Relaxed structures from a DFT study of an N vacancy near the interface of pseudomorphic Al0.25Ga0.75N on GaN(0001)

They can include metastable forms and reference structures, such as a clean host or a free molecule. Learned potentials proposed many of the starting structures, and made any amorphous part.

A periodic cell (Al40Ga280N319, charge +2, net moment 1 μB), relaxed in HSE06:
639
Lattice="12.7344 11.0283 0 -12.7344 11.0283 0 0 0 25.7721" pbc="T T T"
N -0.003 1.832 0.71
N -4.781 4.595 0.71
N -1.6 4.597 0.71
N 1.589 4.594 0.738
N 4.785 4.597 0.71
N -6.369 7.352 0.666
N -3.187 7.356 0.711
N -0.008 7.359 0.666
N 3.189 7.361 0.71
N 6.368 7.353 0.667
N -11.142 10.106 0.711
N -7.962 10.105 0.711
N -4.776 10.108 0.71
N -1.597 10.111 0.711
N 1.593 10.11 0.711
N 4.775 10.111 0.711
N 7.961 10.109 0.71
N 11.139 10.105 0.711
N -9.55 12.858 0.666
N -6.368 12.868 0.712
N -3.185 12.867 0.666
N -0.001 12.869 0.71
N 3.183 12.867 0.666
N 6.367 12.87 0.71
N 9.549 12.866 0.667
N -4.776 15.623 0.71
N -1.59 15.622 0.71
N 1.589 15.622 0.71
N 4.775 15.623 0.71
N -3.184 18.382 0.71
N -0.001 18.38 0.666
N 3.182 18.382 0.71
Ga -3.197 3.668 1.325
Ga -0.027 3.661 1.297
Ga 3.208 3.656 1.282
Ga -4.786 6.437 1.328
Ga -1.597 6.441 1.323
Ga 4.787 6.441 1.322
Ga 1.586 6.466 1.282
Ga -9.551 9.185 1.342
Ga -6.367 9.182 1.329
Ga -3.187 9.193 1.341
Ga -0.004 9.198 1.326
Ga 3.186 9.203 1.339
Ga 6.368 9.188 1.328
Ga 9.549 9.187 1.342
Ga -11.139 11.94 1.323
Ga -7.956 11.941 1.326
Ga -4.768 11.949 1.328
Ga 7.959 11.949 1.329
Ga 11.129 11.941 1.326
Ga -1.598 11.954 1.329
Ga 1.595 11.955 1.329
Ga 4.77 11.955 1.329
Ga -6.356 14.702 1.339
Ga -3.18 14.699 1.329
Ga 0 14.706 1.343
Ga 3.181 14.7 1.33
Ga 6.361 14.705 1.342
Ga -4.777 17.465 1.328
Ga -1.587 17.463 1.33
Ga 1.586 17.462 1.33
Ga 4.777 17.463 1.33
Ga -0.002 20.208 1.328
N -3.185 3.674 3.292
N -0.014 3.669 3.301
N 3.197 3.667 3.291
N -4.778 6.435 3.29
N -1.591 6.435 3.291
N 4.776 6.435 3.29
N 1.589 6.451 3.291
N -9.552 9.19 3.298
N -6.367 9.188 3.29
N -3.185 9.191 3.298
N -0.001 9.189 3.291
N 3.182 9.192 3.299
N 6.366 9.189 3.29
N 9.549 9.19 3.298
N -11.142 11.949 3.291
N -7.961 11.948 3.292
N -4.775 11.949 3.29
N -1.595 11.949 3.29
N 1.593 11.948 3.29
N 4.772 11.95 3.289
N 7.96 11.949 3.29
N 11.139 11.949 3.292
N -6.367 14.704 3.299
N -3.184 14.702 3.289
N -0.001 14.704 3.298
N 3.182 14.702 3.29
N 6.365 14.704 3.298
N -4.778 17.463 3.29
N -1.591 17.462 3.29
N 1.589 17.462 3.29
N 4.776 17.462 3.29
N -0.001 20.216 3.29
Ga 1.593 4.597 3.613
Ga -0.003 1.817 3.912
Ga -4.784 4.597 3.921
Ga -1.612 4.605 3.912
Ga 4.792 4.605 3.912
Ga -6.372 7.351 3.928
Ga -3.194 7.356 3.923
Ga -0.018 7.365 3.916
Ga 3.2 7.364 3.912
Ga 6.375 7.358 3.926
Ga -11.145 10.099 3.923
Ga -7.958 10.102 3.921
Ga -4.779 10.11 3.924
Ga -1.597 10.116 3.921
Ga 1.59 10.117 3.923
Ga 4.78 10.116 3.921
Ga 7.958 10.11 3.924
Ga 11.141 10.102 3.921
Ga -9.55 12.846 3.916
Ga -6.363 12.863 3.922
Ga -3.183 12.868 3.928
Ga -0.001 12.868 3.925
Ga 3.182 12.869 3.928
Ga 6.365 12.867 3.924
Ga 9.545 12.864 3.925
Ga -4.767 15.626 3.921
Ga -1.591 15.624 3.925
Ga 1.592 15.624 3.925
Ga 4.771 15.624 3.925
Ga -3.181 18.378 3.924
Ga 0 18.377 3.928
Ga 3.182 18.376 3.925
N 0.007 1.837 5.877
N -4.779 4.599 5.88
N -1.59 4.603 5.877
N 4.77 4.604 5.877
N -0.006 7.345 5.879
N 3.188 7.345 5.877
N -6.369 7.352 5.884
N -3.182 7.351 5.883
N 6.364 7.351 5.885
N -11.144 10.113 5.883
N -7.963 10.106 5.88
N -4.779 10.109 5.883
N -1.598 10.11 5.88
N 1.59 10.106 5.884
N 4.78 10.11 5.88
N 7.959 10.109 5.883
N 11.144 10.106 5.88
N -9.561 12.866 5.879
N -6.372 12.868 5.883
N -3.187 12.867 5.885
N -0.002 12.864 5.883
N 3.183 12.865 5.885
N 6.368 12.867 5.883
N 9.553 12.868 5.885
N -4.774 15.628 5.88
N -1.593 15.624 5.883
N 1.591 15.623 5.883
N 4.773 15.624 5.883
N -3.184 18.38 5.883
N 0 18.38 5.885
N 3.182 18.38 5.883
Ga -3.22 3.67 6.526
Ga -4.782 6.436 6.523
Ga -1.609 6.442 6.536
Ga 4.789 6.442 6.536
Ga -9.553 9.182 6.523
Ga -6.367 9.186 6.522
Ga -3.191 9.193 6.523
Ga -0.013 9.224 6.526
Ga 3.194 9.224 6.526
Ga 6.372 9.193 6.523
Ga 9.548 9.185 6.522
Ga -11.144 11.929 6.537
Ga -7.937 11.921 6.526
Ga -4.771 11.945 6.523
Ga 7.952 11.944 6.523
Ga 11.119 11.92 6.526
Ga -1.594 11.954 6.522
Ga 1.59 11.955 6.523
Ga 4.776 11.954 6.522
Ga -6.334 14.698 6.526
Ga -3.177 14.705 6.522
Ga 0 14.705 6.521
Ga 3.181 14.706 6.521
Ga 6.358 14.705 6.522
Ga -4.77 17.465 6.523
Ga -1.591 17.46 6.522
Ga 1.591 17.458 6.522
Ga 4.772 17.46 6.522
Ga 0 20.211 6.523
Ga -0.171 3.579 6.594
Ga 3.35 3.58 6.592
Ga 1.591 6.627 6.592
N -3.181 3.678 8.474
N -0.001 3.677 8.484
N 3.182 3.677 8.481
N -4.776 6.433 8.476
N -1.594 6.433 8.479
N 1.591 6.433 8.481
N 4.774 6.433 8.479
N -9.552 9.191 8.478
N -6.369 9.192 8.475
N -3.186 9.191 8.478
N -0.001 9.187 8.475
N 3.182 9.186 8.477
N 6.367 9.191 8.476
N 9.55 9.191 8.478
N -11.144 11.947 8.48
N -7.963 11.95 8.474
N -4.779 11.948 8.475
N -1.593 11.946 8.475
N 1.59 11.944 8.476
N 4.775 11.946 8.475
N 7.96 11.948 8.476
N 11.145 11.95 8.474
N -6.372 14.706 8.476
N -3.186 14.705 8.475
N -0.001 14.703 8.478
N 3.183 14.704 8.476
N 6.367 14.704 8.477
N -4.777 17.462 8.476
N -1.593 17.461 8.476
N 1.591 17.461 8.476
N 4.774 17.461 8.476
N -0.001 20.22 8.476
Ga -0.001 1.813 9.14
Ga -4.782 4.598 9.121
Ga -1.615 4.609 9.14
Ga 1.591 4.596 9.126
Ga 4.793 4.608 9.139
Ga -6.372 7.352 9.116
Ga -3.195 7.357 9.123
Ga -0.023 7.364 9.137
Ga 3.203 7.362 9.139
Ga 6.376 7.358 9.12
Ga -11.145 10.098 9.123
Ga -7.959 10.104 9.121
Ga -4.78 10.111 9.119
Ga -1.597 10.115 9.121
Ga 1.589 10.114 9.122
Ga 4.78 10.115 9.121
Ga 7.959 10.111 9.119
Ga 11.142 10.104 9.121
Ga -9.553 12.843 9.136
Ga -6.365 12.863 9.122
Ga -3.185 12.867 9.116
Ga -0.001 12.867 9.117
Ga 3.182 12.868 9.115
Ga 6.366 12.866 9.118
Ga 9.546 12.865 9.12
Ga -4.769 15.626 9.121
Ga -1.592 15.624 9.117
Ga 1.592 15.624 9.117
Ga 4.771 15.624 9.117
Ga -3.181 18.379 9.118
Ga -0.001 18.377 9.115
Ga 3.182 18.376 9.118
N 0 1.837 11.077
N -4.772 4.596 11.071
N -1.594 4.597 11.077
N 1.593 4.597 11.064
N 4.77 4.597 11.076
N -3.184 7.349 11.073
N 3.181 7.348 11.076
N -6.368 7.353 11.066
N -0.001 7.35 11.071
N 6.365 7.352 11.067
N -11.146 10.113 11.073
N -7.958 10.113 11.072
N -4.779 10.111 11.071
N -1.59 10.109 11.072
N 1.588 10.108 11.071
N 4.776 10.109 11.072
N 7.955 10.111 11.071
N 11.144 10.113 11.072
N -9.553 12.868 11.071
N -6.37 12.864 11.071
N -3.186 12.866 11.065
N -0.001 12.863 11.07
N 3.183 12.865 11.065
N 6.367 12.863 11.071
N 9.551 12.867 11.066
N -4.776 15.625 11.071
N -1.596 15.625 11.07
N 1.593 15.625 11.07
N 4.773 15.625 11.07
N -3.186 18.378 11.071
N -0.001 18.382 11.066
N 3.183 18.379 11.071
Ga -3.189 3.672 11.721
Ga -0.002 3.676 11.713
Ga 3.183 3.674 11.724
Ga -4.781 6.435 11.716
Ga -1.595 6.437 11.725
Ga 1.588 6.435 11.724
Ga 4.78 6.437 11.725
Ga -9.551 9.188 11.705
Ga -6.368 9.187 11.715
Ga -3.186 9.192 11.705
Ga -0.001 9.193 11.72
Ga 3.182 9.195 11.709
Ga 6.367 9.189 11.716
Ga 9.549 9.19 11.704
Ga -11.142 11.944 11.725
Ga -7.958 11.946 11.721
Ga -4.773 11.948 11.715
Ga -1.595 11.95 11.714
Ga 4.772 11.95 11.714
Ga 7.958 11.948 11.716
Ga 11.135 11.946 11.721
Ga 1.592 11.951 11.714
Ga -6.364 14.702 11.709
Ga -3.183 14.702 11.714
Ga -0.001 14.705 11.701
Ga 3.182 14.702 11.713
Ga 6.364 14.704 11.703
Ga -4.777 17.463 11.716
Ga -1.59 17.462 11.714
Ga 1.589 17.462 11.713
Ga 4.776 17.462 11.714
Ga -0.002 20.214 11.716
N -9.552 9.191 13.648
N -3.185 9.19 13.648
N 3.182 9.189 13.65
N 9.55 9.191 13.648
N -6.37 14.705 13.65
N -0.002 14.704 13.646
N 6.367 14.704 13.647
N -3.184 3.642 13.674
N 3.181 3.643 13.674
N 0 3.677 13.65
N 1.56 6.449 13.674
N -4.806 6.451 13.672
N -1.563 6.45 13.675
N 4.804 6.451 13.675
N -6.369 9.156 13.671
N -0.001 9.155 13.673
N 6.366 9.155 13.672
N -11.114 11.966 13.675
N -7.991 11.966 13.674
N -4.748 11.965 13.671
N -1.624 11.964 13.671
N 1.621 11.963 13.671
N 4.745 11.964 13.671
N 7.989 11.965 13.671
N 11.112 11.966 13.674
N -3.186 14.67 13.671
N 3.183 14.669 13.67
N -4.807 17.479 13.672
N -1.563 17.479 13.671
N 1.561 17.479 13.67
N 4.804 17.479 13.671
N -0.001 20.185 13.672
Ga -0.002 1.84 14.297
Ga -4.78 4.595 14.293
Ga -1.592 4.594 14.297
Ga 1.589 4.594 14.301
Ga 4.777 4.594 14.297
Al -6.369 7.352 14.277
Ga -3.187 7.355 14.295
Al -0.002 7.353 14.282
Ga 3.183 7.356 14.297
Al 6.368 7.353 14.28
Ga -11.142 10.106 14.295
Ga -7.962 10.107 14.294
Ga -4.776 10.109 14.292
Ga -1.596 10.109 14.293
Ga 1.592 10.11 14.295
Ga 4.773 10.109 14.293
Ga 7.96 10.109 14.292
Ga 11.14 10.107 14.294
Al -9.552 12.866 14.283
Ga -6.367 12.868 14.295
Al -3.185 12.867 14.277
Ga -0.001 12.868 14.291
Al 3.182 12.867 14.276
Ga 6.366 12.868 14.291
Al 9.549 12.866 14.28
Ga -4.777 15.623 14.293
Ga -1.591 15.622 14.29
Ga 1.589 15.622 14.29
Ga 4.775 15.622 14.29
Ga -3.184 18.382 14.292
Al -0.001 18.38 14.277
Ga 3.182 18.381 14.291
N -0.001 1.874 16.249
N -4.806 4.578 16.247
N -1.562 4.578 16.249
N 4.804 4.578 16.249
N -6.368 7.353 16.17
N -3.184 7.387 16.247
N -0.001 7.352 16.173
N 3.182 7.386 16.249
N 6.365 7.352 16.172
N -11.114 10.093 16.247
N -7.991 10.093 16.247
N -4.746 10.092 16.246
N -1.623 10.091 16.247
N 1.621 10.091 16.247
N 4.744 10.091 16.247
N 7.988 10.092 16.246
N 11.111 10.093 16.247
N -9.552 12.868 16.174
N -6.369 12.902 16.247
N -3.185 12.866 16.17
N -0.001 12.901 16.245
N 3.182 12.866 16.169
N 6.366 12.901 16.245
N 9.55 12.867 16.172
N -4.807 15.606 16.247
N -1.563 15.606 16.245
N 1.56 15.606 16.244
N 4.805 15.606 16.245
N -3.185 18.416 16.245
N -0.001 18.381 16.17
N 3.182 18.416 16.245
N 1.56 4.578 16.251
Al -9.552 9.19 16.847
Al -3.185 9.191 16.847
Al 3.183 9.191 16.849
Al 9.549 9.19 16.847
Al -6.368 14.704 16.849
Al -0.001 14.705 16.845
Ga 3.182 14.696 16.849
Al 6.365 14.704 16.846
Ga -1.586 17.465 16.85
Ga 1.583 17.465 16.849
Ga 4.781 17.465 16.85
Ga -3.186 3.668 16.853
Al -0.002 3.676 16.852
Ga 3.183 3.667 16.856
Ga -4.785 6.438 16.851
Ga -1.586 6.438 16.854
Ga 1.583 6.438 16.856
Ga 4.782 6.438 16.854
Ga -6.368 9.182 16.851
Ga -0.001 9.183 16.853
Ga 6.366 9.182 16.851
Ga -11.136 11.951 16.854
Ga -7.967 11.951 16.853
Ga -4.768 11.951 16.851
Ga -1.6 11.952 16.85
Ga 1.598 11.953 16.85
Ga 4.767 11.952 16.85
Ga 7.964 11.951 16.851
Ga 11.133 11.951 16.853
Ga -3.184 14.696 16.85
Ga -4.783 17.466 16.851
Ga -0.001 20.209 16.851
N -0.001 3.677 18.743
N -9.552 9.19 18.738
N -3.185 9.191 18.739
N 3.182 9.19 18.74
N 9.55 9.191 18.738
N -6.369 14.705 18.74
N -0.001 14.704 18.737
N 6.366 14.704 18.738
N -3.184 3.639 18.809
N 3.182 3.639 18.812
N -4.809 6.452 18.807
N -1.56 6.452 18.81
N 1.558 6.452 18.812
N 4.806 6.452 18.81
N -6.368 9.153 18.807
N -0.001 9.153 18.809
N 6.366 9.153 18.808
N -11.111 11.967 18.81
N -7.993 11.966 18.809
N -4.744 11.966 18.807
N -1.625 11.966 18.807
N 1.623 11.966 18.806
N 4.742 11.966 18.807
N 7.99 11.966 18.807
N 11.109 11.966 18.809
N -3.185 14.667 18.806
N 3.182 14.667 18.806
N -4.809 17.48 18.807
N -1.561 17.48 18.806
N 1.558 17.48 18.806
N 4.807 17.48 18.806
N -0.001 20.181 18.807
Ga -0.002 1.845 19.413
Ga -4.784 4.592 19.41
Ga -1.587 4.591 19.413
Ga 1.584 4.591 19.414
Ga 4.782 4.591 19.412
Al -6.369 7.352 19.409
Ga -3.186 7.361 19.41
Al -0.001 7.353 19.412
Ga 3.183 7.361 19.412
Al 6.367 7.353 19.409
Ga -11.137 10.104 19.41
Ga -7.967 10.104 19.41
Ga -4.77 10.106 19.41
Ga -1.6 10.107 19.41
Ga 1.597 10.107 19.41
Ga 4.768 10.107 19.41
Ga 7.965 10.106 19.41
Ga 11.135 10.104 19.41
Al -9.552 12.866 19.412
Ga -6.367 12.874 19.41
Al -3.184 12.867 19.409
Ga -0.001 12.875 19.409
Al 3.182 12.867 19.408
Ga 6.366 12.874 19.41
Al 9.549 12.866 19.409
Ga -4.782 15.62 19.41
Ga -1.586 15.62 19.409
Ga 1.584 15.619 19.409
Ga 4.78 15.62 19.409
Ga -3.184 18.388 19.41
Al -0.001 18.38 19.408
Ga 3.182 18.387 19.409
N -6.369 7.352 21.299
N -0.001 7.352 21.305
N 6.367 7.353 21.301
N -9.552 12.867 21.305
N -3.185 12.867 21.299
N 3.182 12.867 21.299
N 9.549 12.866 21.301
N -0.001 18.38 21.299
N -0.001 1.876 21.374
N -4.809 4.577 21.369
N -1.561 4.576 21.374
N 1.558 4.577 21.377
N 4.806 4.576 21.374
N -3.185 7.39 21.37
N 3.182 7.39 21.374
N -11.112 10.09 21.369
N -7.992 10.09 21.369
N -4.745 10.091 21.369
N -1.626 10.091 21.369
N 1.623 10.091 21.37
N 4.742 10.091 21.369
N 7.99 10.091 21.369
N 11.109 10.09 21.369
N -6.368 12.903 21.37
N -0.001 12.904 21.368
N 6.366 12.904 21.369
N -4.808 15.605 21.369
N -1.561 15.605 21.368
N 1.558 15.605 21.368
N 4.806 15.605 21.368
N -3.184 18.418 21.369
N 3.182 18.417 21.368
Ga -3.188 3.667 21.968
Al -0.002 3.676 21.973
Ga 3.183 3.667 21.97
Ga -4.786 6.438 21.968
Ga -1.588 6.439 21.967
Ga 1.583 6.439 21.97
Ga 4.784 6.439 21.967
Al -9.552 9.189 21.97
Ga -6.368 9.181 21.969
Al -3.185 9.191 21.97
Ga -0.002 9.185 21.968
Al 3.183 9.193 21.97
Ga 6.367 9.183 21.969
Al 9.549 9.19 21.97
Ga -11.137 11.949 21.967
Ga -7.965 11.949 21.968
Ga 11.132 11.95 21.968
Ga -4.768 11.951 21.968
Ga -1.6 11.953 21.969
Ga 1.598 11.954 21.968
Ga 4.766 11.953 21.968
Ga 7.964 11.951 21.969
Al -6.366 14.704 21.97
Ga -3.183 14.696 21.968
Al -0.001 14.705 21.97
Ga 3.182 14.696 21.969
Al 6.365 14.705 21.97
Ga -4.782 17.466 21.968
Ga -1.585 17.465 21.968
Ga 1.583 17.465 21.968
Ga 4.781 17.465 21.968
Ga -0.001 20.208 21.968
N -3.187 3.636 23.929
N 3.183 3.637 23.939
N -0.001 3.676 23.876
N -4.811 6.453 23.928
N -1.561 6.454 23.93
N 1.557 6.453 23.939
N 4.81 6.454 23.93
N -9.552 9.189 23.866
N -6.368 9.15 23.928
N -3.185 9.191 23.866
N -0.002 9.153 23.929
N 3.183 9.193 23.867
N 6.366 9.152 23.929
N 9.549 9.19 23.866
N -11.11 11.965 23.93
N -7.993 11.966 23.929
N -4.742 11.967 23.929
N -1.627 11.968 23.928
N 1.625 11.968 23.928
N 4.74 11.968 23.928
N 7.992 11.967 23.929
N 11.106 11.966 23.929
N -6.366 14.704 23.867
N -3.184 14.665 23.928
N -0.001 14.704 23.865
N 3.182 14.665 23.928
N 6.365 14.705 23.866
N -4.81 17.481 23.929
N -1.558 17.481 23.928
N 1.556 17.481 23.928
N 4.808 17.481 23.928
N -0.001 20.178 23.928
Ga -0.003 1.835 24.517
Ga -4.785 4.593 24.524
Ga -1.597 4.596 24.517
Ga 1.586 4.593 24.521
Ga 4.787 4.595 24.517
Al -6.37 7.352 24.535
Ga -3.189 7.36 24.524
Al -0.007 7.358 24.528
Ga 3.189 7.364 24.517
Al 6.37 7.355 24.534
Ga -11.139 10.101 24.524
Ga -7.964 10.103 24.524
Ga -4.773 10.107 24.525
Ga -1.599 10.11 24.524
Ga 1.594 10.111 24.524
Ga 4.772 10.11 24.524
Ga 7.963 10.107 24.525
Ga 11.137 10.103 24.524
Al -9.55 12.859 24.528
Ga -6.366 12.87 24.524
Al -3.184 12.867 24.535
Ga -0.001 12.873 24.526
Al 3.182 12.868 24.535
Ga 6.365 12.872 24.525
Al 9.547 12.865 24.534
Ga -4.777 15.622 24.524
Ga -1.587 15.621 24.525
Ga 1.587 15.621 24.526
Ga 4.777 15.621 24.525
Ga -3.183 18.385 24.525
Al -0.001 18.378 24.535
Ga 3.182 18.383 24.525
